Relaxed structures: Pm-3m ScAl3(100) on Fm-3m Co2FeAl(100)

1 cell of ScAl3(100) on 1 of Co2FeAl(100), with [001] along [011]; the film is strained by −2.2% and −2.2% in the plane and +1.5% along its normal. The learned potential PET-MAD placed the film on the substrate, for up to three pairs of terminations. DFT then relaxed up to 6 Å on each side of the interface, with the rest of the substrate held and the rest of the film rigid, and the same atoms of each slab alone.

The interface (14 Al, 10 Co, 5 Fe and 3 Sc atoms), relaxed in r2SCAN+rVV10:
32
Lattice="3.9907 0 0 0 3.9907 0 0 0 38.4" pbc="T T F"
Al 0 0 6.941
Fe 1.995 1.995 6.941
Co 1.995 0 8.352
Co 0 1.995 8.352
Fe 0 0 9.763
Al 1.995 1.995 9.763
Co 1.995 0 11.174
Co 0 1.995 11.174
Al 0 0 12.585
Fe 1.995 1.995 12.585
Co 1.995 0 13.995
Co 0 1.995 13.995
Fe 0 0 15.408
Al 1.995 1.996 15.404
Co 1.996 0 16.811
Co 3.99 1.996 16.834
Al 3.99 0.001 18.229
Fe 1.995 1.996 18.224
Co 1.994 0.001 19.593
Co 0 1.997 19.695
Al 3.99 0.001 21.067
Al 1.995 1.996 21.052
Al 1.994 0.002 23.143
Sc 3.99 1.997 23.22
Al 3.99 0.002 25.286
Al 1.994 1.997 25.285
Al 1.994 0.003 27.346
Sc 3.989 1.997 27.355
Al 3.99 0.004 29.442
Al 1.996 2.002 29.442
Al 1.995 0.005 31.494
Sc 3.99 1.999 31.483

The strained slab of Pm-3m ScAl3(100) alone (9 Al and 3 Sc atoms), relaxed in r2SCAN+rVV10:
12
Lattice="3.9907 0 0 0 3.9907 0 0 0 24" pbc="T T F"
Al 3.969 0.004 6.781
Al 1.974 2 6.781
Al 1.974 0.004 8.824
Sc 3.97 1.999 8.907
Al 3.97 0.004 10.986
Al 1.975 1.999 10.986
Al 1.976 0.004 13.052
Sc 3.971 1.999 13.061
Al 3.971 0.005 15.149
Al 1.977 2.003 15.148
Al 1.976 0.007 17.2
Sc 3.971 2.001 17.189

The interface (14 Al, 10 Co, 5 Fe and 3 Sc atoms), relaxed in r2SCAN+rVV10:
32
Lattice="3.9907 0 0 0 3.9907 0 0 0 38.4" pbc="T T F"
Al 0 0 6.793
Fe 1.995 1.995 6.793
Co 1.995 0 8.204
Co 0 1.995 8.204
Fe 0 0 9.615
Al 1.995 1.995 9.615
Co 1.995 0 11.026
Co 0 1.995 11.026
Al 0 0 12.437
Fe 1.995 1.995 12.437
Co 1.995 0 13.848
Co 0 1.995 13.848
Fe 0 0 15.262
Al 1.995 1.995 15.265
Co 1.995 0 16.684
Co 3.99 1.995 16.684
Al 3.99 0 18.088
Fe 1.995 1.995 18.092
Co 3.99 1.995 19.493
Co 1.994 3.99 19.492
Al 1.994 1.995 20.954
Sc 3.989 3.99 21.195
Al 3.988 1.995 23.272
Al 1.993 3.99 23.272
Sc 3.988 3.99 25.332
Al 1.992 1.995 25.365
Al 1.993 0 27.428
Al 3.986 1.994 27.429
Al 1.991 1.995 29.538
Sc 3.985 3.989 29.477
Al 1.99 0 31.62
Al 3.986 1.993 31.619

The strained slab of Pm-3m ScAl3(100) alone (9 Al and 3 Sc atoms), relaxed in r2SCAN+rVV10:
12
Lattice="3.9907 0 0 0 3.9907 0 0 0 24" pbc="T T F"
Sc 3.985 3.989 6.741
Al 1.99 1.993 6.882
Al 3.985 1.993 8.841
Al 1.99 3.988 8.841
Al 1.989 1.993 10.932
Sc 3.985 3.988 10.923
Al 3.984 1.992 13.007
Al 1.991 3.989 13.005
Al 1.988 1.993 15.116
Sc 3.982 3.988 15.055
Al 3.983 1.992 17.197
Al 1.987 3.989 17.198

The interface (14 Al, 10 Co, 5 Fe and 3 Sc atoms), relaxed in r2SCAN+rVV10:
32
Lattice="3.9907 0 0 0 3.9907 0 0 0 38.4" pbc="T T F"
Co 1.995 0 6.816
Co 0 1.995 6.816
Fe 0 0 8.227
Al 1.995 1.995 8.227
Co 1.995 0 9.638
Co 0 1.995 9.638
Al 0 0 11.049
Fe 1.995 1.995 11.049
Co 1.995 0 12.46
Co 0 1.995 12.46
Fe 0 0 13.871
Al 1.995 1.995 13.871
Co 1.996 0 15.281
Co 0 1.996 15.281
Al 0 0 16.696
Fe 1.995 1.995 16.67
Co 3.99 1.996 18.13
Co 1.996 3.99 18.129
Al 1.995 1.995 19.416
Fe 0 0 19.592
Al 0 1.995 21.253
Al 1.995 3.99 21.253
Al 1.995 1.995 23.354
Sc 3.99 3.99 23.363
Al 3.99 1.994 25.442
Al 1.995 3.99 25.442
Al 1.995 1.995 27.497
Sc 3.99 3.989 27.506
Al 1.997 0.003 29.593
Al 0 1.996 29.594
Sc 0 0 31.634
Al 1.995 1.997 31.645
